Relaxed structures from a DFT study of Zr on Al's site paired with one Al vacancy in ZrAl (Cmcm)

They can include metastable forms and reference structures, such as a clean host or a free molecule. Learned potentials proposed many of the starting structures, and made any amorphous part.

A periodic cell (Al46Zr49), relaxed in r2SCAN:
95
Lattice="-10.1082 0 8.5506 -10.1082 0 -8.5506 0 -10.9038 8.5506" pbc="T T T"
Zr -10.094 -1.737 -5.384
Al -10.164 -6.239 -3.191
Zr -11.772 -3.689 -3.226
Al -15.152 -0.763 -3.197
Al -11.718 -0.787 -3.21
Al -5.175 -0.786 -3.198
Zr -8.382 -3.88 -3.059
Zr -8.234 -0.955 -3.072
Zr -11.838 -7.235 -1.067
Zr -8.41 -7.127 -1.087
Al -13.511 -4.684 -1.076
Zr -16.849 -1.73 -1.079
Zr -13.471 -1.73 -1.102
Zr -3.442 -1.724 -1.069
Al -10.215 -4.719 -1.042
Al -6.597 -2.031 -0.891
Zr -10.108 -1.79 -0.928
Al -6.716 -6.199 1.033
Zr -8.376 -3.781 0.982
Zr -5.054 -3.751 1.023
Al -18.531 -0.756 1.034
Al -15.112 -0.764 1.044
Al -1.69 -0.782 1.042
Zr -10.12 -9.156 1.055
Al -13.517 -6.241 1.062
Al -10.139 -6.236 1.056
Zr -15.177 -3.69 1.085
Zr -11.832 -3.708 1.108
Al -11.898 -0.783 1.101
Al -8.279 -0.803 1.115
Al -5.125 -0.793 1.085
Zr -8.418 -7.17 3.14
Zr -16.835 -1.721 3.119
Al -11.858 -10.131 3.164
Al -8.441 -10.148 3.16
Zr -15.173 -7.223 3.197
Zr -11.802 -7.184 3.204
Zr -5.051 -7.195 3.174
Al -16.854 -4.667 3.239
Al -13.551 -4.69 3.238
Al -10.062 -4.657 3.169
Al -6.739 -4.673 3.166
Al -3.377 -4.689 3.2
Zr -3.369 -1.751 3.196
Zr -10.095 -1.732 3.17
Zr -13.515 -1.766 3.273
Zr -6.727 -1.771 3.286
Zr -10.144 -9.143 5.227
Zr -6.685 -9.08 5.162
Zr -16.846 -9.152 5.345
Al -3.398 -6.251 5.346
Al -10.095 -6.199 5.304
Al -6.732 -6.182 5.308
Zr -11.779 -3.704 5.284
Zr -5.061 -3.693 5.315
Zr -13.44 -9.183 5.383
Zr -3.421 -9.235 5.412
Al -16.77 -6.22 5.367
Al -13.491 -6.232 5.362
Zr -8.41 -3.716 5.362
Al -11.758 -0.794 5.357
Al -8.443 -0.773 5.355
Zr -15.24 -3.698 5.451
Al -11.704 -10.164 7.48
Al -5.239 -10.178 7.475
Al -1.645 -10.157 7.478
Al -18.533 -10.098 7.475
Al -15.176 -10.122 7.471
Zr -8.342 -9.993 7.461
Zr -11.708 -7.261 7.461
Zr -5.14 -7.253 7.476
Zr -15.155 -7.17 7.5
Zr -8.414 -7.05 7.486
Al -13.373 -4.673 7.476
Al -10.162 -4.675 7.472
Al -6.675 -4.66 7.473
Zr -10.073 -1.756 7.487
Zr -13.446 -9.143 9.549
Zr -3.429 -9.216 9.55
Zr -16.832 -9.146 9.61
Al -13.431 -6.223 9.6
Al -10.113 -6.22 9.647
Al -6.732 -6.18 9.642
Zr -8.416 -3.719 9.565
Zr -10.111 -9.212 9.688
Zr -6.723 -9.096 9.744
Zr -11.766 -3.692 9.664
Al -15.067 -10.135 11.708
Al -11.857 -10.135 11.782
Al -8.412 -10.149 11.797
Al -5.013 -10.145 11.784
Zr -11.794 -7.207 11.764
Zr -8.413 -7.189 11.812
Al -10.054 -4.68 11.783
Zr -10.115 -9.157 13.893

A periodic cell (Al46Zr49), relaxed in r2SCAN:
95
Lattice="-10.1082 0 8.5506 -10.1082 0 -8.5506 0 -10.9038 8.5506" pbc="T T T"
Zr -10.016 -1.723 -5.225
Zr -8.514 -3.713 -3.349
Al -10.128 -6.235 -3.229
Al -15.206 -0.773 -3.21
Al -11.726 -0.753 -3.155
Al -5.085 -0.739 -3.21
Zr -11.781 -3.708 -3.14
Zr -8.063 -0.672 -2.592
Zr -11.776 -7.184 -1.066
Zr -8.389 -7.19 -1.075
Al -13.541 -4.7 -1.075
Al -10.002 -4.711 -1.068
Zr -6.775 -4.354 -1.118
Zr -13.5 -1.756 -1.09
Zr -3.404 -1.779 -1.067
Zr -16.87 -1.725 -1.053
Zr -10.155 -1.842 -1.039
Al -6.556 -1.651 -0.261
Zr -11.788 -3.726 1.003
Al -8.595 -0.663 1.02
Zr -10.082 -9.15 1.104
Al -13.467 -6.227 1.053
Al -10.111 -6.231 1.08
Al -6.744 -6.18 1.072
Zr -15.17 -3.72 1.072
Al -18.552 -0.757 1.093
Al -15.153 -0.769 1.067
Al -11.818 -0.774 1.061
Al -1.637 -0.796 1.099
Zr -8.46 -3.687 1.172
Zr -4.987 -3.696 1.181
Al -4.743 -0.702 1.201
Zr -6.745 -1.677 3.138
Al -11.761 -10.137 3.232
Zr -15.159 -7.18 3.171
Zr -11.794 -7.213 3.214
Zr -8.426 -7.174 3.21
Zr -5.042 -7.167 3.202
Al -16.854 -4.705 3.16
Al -13.417 -4.679 3.18
Al -10.181 -4.682 3.221
Al -6.736 -4.662 3.221
Al -3.279 -4.697 3.232
Zr -10.108 -1.755 3.198
Zr -16.86 -1.718 3.188
Zr -13.481 -1.744 3.226
Al -8.419 -10.158 3.301
Zr -3.298 -1.772 3.31
Zr -15.142 -3.673 5.219
Zr -16.87 -9.168 5.321
Zr -13.483 -9.156 5.338
Zr -6.656 -9.065 5.281
Al -16.854 -6.208 5.305
Al -13.492 -6.221 5.329
Al -10.104 -6.222 5.342
Al -6.743 -6.189 5.34
Zr -8.428 -3.698 5.319
Zr -5.047 -3.708 5.327
Al -8.416 -0.77 5.327
Zr -3.351 -9.193 5.358
Zr -10.11 -9.136 5.382
Al -3.354 -6.252 5.352
Zr -11.807 -3.719 5.396
Al -11.76 -0.786 5.357
Zr -8.412 -7.219 7.447
Al -5.064 -10.166 7.481
Al -18.533 -10.125 7.489
Al -15.178 -10.121 7.479
Al -11.852 -10.128 7.48
Al -1.627 -10.137 7.498
Zr -15.216 -7.175 7.476
Zr -11.79 -7.174 7.463
Zr -5.086 -7.221 7.478
Al -13.599 -4.673 7.466
Al -10.046 -4.686 7.471
Al -6.75 -4.666 7.479
Zr -10.073 -1.756 7.478
Zr -11.812 -3.719 9.539
Zr -16.855 -9.163 9.648
Zr -6.756 -9.229 9.596
Zr -13.475 -9.133 9.609
Zr -10.125 -9.149 9.567
Zr -3.337 -9.139 9.618
Al -6.77 -6.258 9.596
Al -13.465 -6.22 9.609
Al -10.104 -6.227 9.593
Zr -8.431 -3.7 9.629
Al -15.1 -10.119 11.733
Al -11.779 -10.144 11.746
Al -8.462 -10.116 11.736
Zr -11.792 -7.228 11.738
Zr -8.444 -7.198 11.73
Al -10.213 -4.682 11.715
Al -5.048 -10.093 11.778
Zr -10.099 -9.155 13.888

A periodic cell (Al46Zr49), relaxed in r2SCAN:
95
Lattice="-10.1082 0 8.5506 -10.1082 0 -8.5506 0 -10.9038 8.5506" pbc="T T T"
Zr -10.135 -1.74 -5.348
Zr -8.608 -3.623 -3.302
Al -10.198 -6.224 -3.204
Zr -11.851 -3.714 -3.213
Al -15.181 -0.792 -3.214
Al -11.819 -0.779 -3.211
Al -8.444 -0.734 -3.225
Al -5.05 -0.734 -3.225
Zr -6.746 -4.942 -1.595
Zr -8.522 -7.274 -1.079
Zr -11.846 -7.198 -1.053
Al -13.546 -4.683 -1.061
Al -10.119 -4.708 -1.107
Zr -16.855 -1.754 -1.06
Zr -10.109 -1.759 -1.082
Zr -6.747 -1.792 -1.133
Zr -3.385 -1.758 -1.082
Zr -13.49 -1.75 -1.071
Al -6.747 -6.242 0.989
Zr -8.376 -3.763 0.963
Zr -5.119 -3.763 0.964
Zr -11.796 -3.721 1.035
Zr -10.127 -9.172 1.055
Al -13.534 -6.246 1.088
Al -10.141 -6.236 1.055
Zr -15.196 -3.727 1.122
Al -18.546 -0.793 1.071
Al -15.164 -0.793 1.071
Al -11.791 -0.786 1.056
Al -8.405 -0.786 1.054
Al -5.089 -0.786 1.054
Al -1.703 -0.786 1.056
Al -11.809 -10.137 3.203
Al -8.434 -10.124 3.184
Zr -11.784 -7.211 3.187
Zr -8.421 -7.2 3.175
Zr -5.074 -7.2 3.175
Al -13.415 -4.697 3.184
Al -10.073 -4.676 3.169
Al -6.748 -4.7 3.165
Al -3.421 -4.676 3.169
Zr -6.747 -1.774 3.196
Zr -16.855 -1.731 3.204
Zr -13.467 -1.74 3.203
Zr -10.102 -1.74 3.189
Zr -3.392 -1.739 3.189
Zr -15.198 -7.162 3.298
Al -16.855 -4.707 3.35
Zr -14.994 -3.622 5.248
Zr -13.503 -9.164 5.343
Zr -10.102 -9.165 5.335
Zr -6.747 -9.161 5.322
Zr -3.392 -9.165 5.335
Al -13.404 -6.224 5.346
Al -10.088 -6.231 5.331
Al -6.747 -6.232 5.329
Al -3.406 -6.231 5.331
Zr -11.751 -3.714 5.337
Zr -8.404 -3.72 5.33
Zr -5.091 -3.72 5.33
Al -11.784 -0.779 5.34
Al -8.421 -0.792 5.336
Zr -16.855 -9.174 5.376
Al -13.484 -4.708 7.444
Al -18.541 -10.168 7.481
Al -15.17 -10.168 7.481
Al -11.783 -10.136 7.472
Al -8.416 -10.132 7.481
Al -5.078 -10.132 7.481
Al -1.711 -10.136 7.472
Zr -15.081 -7.275 7.472
Zr -11.757 -7.197 7.498
Zr -8.404 -7.198 7.49
Zr -5.09 -7.198 7.49
Al -10.057 -4.683 7.489
Al -6.747 -4.686 7.5
Zr -10.112 -1.75 7.48
Zr -16.855 -9.181 9.601
Zr -13.475 -9.172 9.605
Zr -10.099 -9.184 9.625
Zr -3.395 -9.184 9.625
Zr -6.747 -9.137 9.628
Al -13.461 -6.236 9.605
Al -10.068 -6.246 9.638
Zr -11.806 -3.721 9.585
Al -6.747 -6.221 9.678
Zr -8.406 -3.728 9.673
Al -15.169 -10.124 11.734
Zr -11.818 -7.211 11.738
Al -10.188 -4.697 11.735
Al -11.794 -10.137 11.753
Al -8.402 -10.129 11.759
Al -5.093 -10.129 11.759
Zr -8.404 -7.162 11.849
Zr -10.1 -9.164 13.894

A periodic cell (Al46Zr49), relaxed in r2SCAN:
95
Lattice="-10.1082 0 8.5506 -10.1082 0 -8.5506 0 -10.9038 8.5506" pbc="T T T"
Zr -10.083 -1.702 -5.256
Al -10.102 -6.236 -3.219
Zr -11.779 -3.704 -3.212
Zr -8.427 -3.715 -3.179
Al -15.195 -0.771 -3.225
Al -11.879 -0.764 -3.209
Al -4.974 -0.764 -3.209
Zr -11.792 -7.194 -1.076
Zr -8.427 -7.197 -1.065
Al -13.499 -4.676 -1.083
Al -10.113 -4.709 -1.074
Al -6.741 -4.709 -1.074
Zr -10.202 -1.815 -1.085
Zr -6.651 -1.815 -1.086
Zr -16.879 -1.738 -1.065
Zr -13.527 -1.738 -1.058
Zr -3.327 -1.738 -1.058
Zr -8.427 -3.722 1.045
Al -11.821 -0.776 1.049
Al -8.426 -0.783 0.983
Al -5.034 -0.776 1.049
Zr -10.086 -9.171 1.118
Al -13.491 -6.23 1.051
Al -10.119 -6.237 1.066
Al -6.736 -6.237 1.066
Zr -15.183 -3.724 1.069
Zr -11.808 -3.712 1.05
Zr -5.046 -3.712 1.05
Al -18.535 -0.761 1.124
Al -15.215 -0.787 1.083
Al -1.639 -0.787 1.083
Al -11.868 -10.141 3.18
Zr -15.181 -7.184 3.184
Zr -11.816 -7.184 3.198
Zr -8.427 -7.175 3.2
Zr -5.039 -7.184 3.198
Al -16.881 -4.67 3.204
Al -13.489 -4.677 3.198
Al -10.114 -4.664 3.179
Al -6.741 -4.664 3.178
Al -3.365 -4.677 3.198
Zr -13.463 -1.752 3.182
Zr -3.39 -1.751 3.182
Zr -10.1 -1.741 3.169
Zr -6.754 -1.741 3.169
Al -8.428 -10.15 3.346
Zr -16.879 -1.702 3.295
Zr -10.29 -9.066 5.244
Zr -6.565 -9.067 5.244
Zr -16.879 -9.164 5.324
Zr -13.533 -9.158 5.332
Zr -3.321 -9.158 5.332
Al -16.861 -6.236 5.331
Al -13.499 -6.224 5.335
Al -10.125 -6.178 5.321
Al -6.73 -6.178 5.321
Al -3.356 -6.224 5.335
Zr -15.183 -3.704 5.338
Zr -11.782 -3.705 5.33
Zr -8.427 -3.701 5.317
Zr -5.072 -3.705 5.33
Al -11.768 -0.771 5.326
Al -8.427 -0.772 5.323
Zr -8.428 -10.389 6.949
Al -11.801 -10.152 7.439
Al -5.054 -10.152 7.439
Zr -8.427 -7.237 7.411
Al -18.535 -10.13 7.495
Al -15.227 -10.127 7.485
Al -1.629 -10.127 7.485
Zr -15.17 -7.194 7.475
Zr -11.79 -7.203 7.464
Zr -5.064 -7.202 7.464
Al -13.463 -4.676 7.467
Al -10.096 -4.672 7.476
Al -6.759 -4.672 7.476
Zr -10.083 -1.738 7.485
Zr -10.055 -9.208 9.507
Zr -6.799 -9.207 9.508
Zr -13.477 -9.165 9.581
Zr -3.377 -9.165 9.581
Al -13.471 -6.23 9.602
Al -10.084 -6.23 9.599
Al -6.77 -6.23 9.599
Zr -11.779 -3.725 9.62
Zr -8.427 -3.677 9.624
Zr -16.877 -9.171 9.668
Al -15.095 -10.141 11.73
Al -11.751 -10.12 11.713
Al -8.428 -10.145 11.709
Al -5.102 -10.12 11.714
Zr -11.782 -7.184 11.734
Zr -8.427 -7.219 11.742
Al -10.082 -4.67 11.755
Zr -10.083 -9.164 13.876

A periodic cell (Al46Zr49), relaxed in r2SCAN:
95
Lattice="-10.1082 0 8.5506 -10.1082 0 -8.5506 0 -10.9038 8.5506" pbc="T T T"
Zr -10.127 -1.744 -5.34
Zr -8.599 -3.627 -3.295
Al -10.189 -6.229 -3.196
Zr -11.843 -3.718 -3.205
Al -15.172 -0.796 -3.206
Al -11.81 -0.784 -3.203
Al -8.435 -0.738 -3.217
Al -5.042 -0.738 -3.217
Zr -6.737 -4.944 -1.584
Zr -8.512 -7.279 -1.073
Al -13.536 -4.688 -1.053
Al -10.11 -4.711 -1.098
Zr -16.846 -1.758 -1.052
Zr -13.481 -1.754 -1.063
Zr -10.1 -1.762 -1.074
Zr -6.738 -1.796 -1.125
Zr -3.376 -1.763 -1.074
Zr -11.837 -7.202 -1.044
Al -6.739 -6.246 0.997
Zr -8.366 -3.766 0.973
Zr -5.109 -3.766 0.973
Zr -11.787 -3.726 1.043
Zr -10.119 -9.176 1.063
Al -13.526 -6.25 1.096
Al -10.13 -6.24 1.062
Zr -15.187 -3.731 1.13
Al -18.538 -0.797 1.079
Al -15.155 -0.797 1.079
Al -11.783 -0.79 1.064
Al -8.396 -0.79 1.062
Al -5.081 -0.79 1.062
Al -1.694 -0.79 1.064
Al -11.8 -10.141 3.211
Al -8.425 -10.128 3.191
Zr -11.774 -7.215 3.194
Zr -8.411 -7.205 3.183
Zr -5.065 -7.205 3.183
Al -13.406 -4.701 3.192
Al -10.064 -4.68 3.177
Al -6.738 -4.704 3.174
Al -3.412 -4.68 3.177
Zr -6.738 -1.778 3.205
Zr -16.847 -1.735 3.211
Zr -13.458 -1.744 3.211
Zr -10.093 -1.744 3.197
Zr -3.383 -1.744 3.197
Zr -15.19 -7.166 3.308
Al -16.846 -4.711 3.357
Zr -10.094 -9.169 5.343
Zr -6.738 -9.165 5.33
Zr -3.383 -9.169 5.343
Al -10.079 -6.235 5.339
Al -6.738 -6.236 5.337
Al -3.397 -6.235 5.339
Zr -11.742 -3.718 5.345
Zr -8.395 -3.724 5.338
Zr -5.081 -3.724 5.338
Zr -14.985 -3.627 5.256
Al -11.775 -0.784 5.348
Al -8.413 -0.796 5.344
Zr -16.847 -9.179 5.384
Zr -13.494 -9.168 5.351
Al -13.393 -6.229 5.354
Al -18.532 -10.173 7.489
Al -15.162 -10.172 7.489
Al -11.774 -10.14 7.48
Al -8.407 -10.136 7.489
Al -5.07 -10.136 7.489
Al -1.703 -10.14 7.48
Zr -15.072 -7.279 7.478
Zr -11.748 -7.202 7.506
Zr -8.395 -7.202 7.498
Zr -5.081 -7.202 7.498
Al -13.475 -4.712 7.452
Al -10.048 -4.687 7.498
Al -6.738 -4.691 7.508
Zr -10.103 -1.754 7.488
Zr -16.846 -9.186 9.609
Zr -13.466 -9.176 9.614
Zr -10.091 -9.188 9.633
Zr -3.386 -9.188 9.633
Zr -6.738 -9.142 9.637
Al -10.059 -6.251 9.647
Al -13.453 -6.24 9.613
Zr -11.797 -3.725 9.594
Al -6.738 -6.225 9.687
Zr -8.398 -3.732 9.681
Al -15.16 -10.128 11.742
Zr -11.81 -7.216 11.746
Al -10.179 -4.701 11.743
Al -11.785 -10.141 11.761
Al -8.394 -10.133 11.767
Al -5.083 -10.134 11.767
Zr -8.394 -7.166 11.858
Zr -10.091 -9.168 13.902
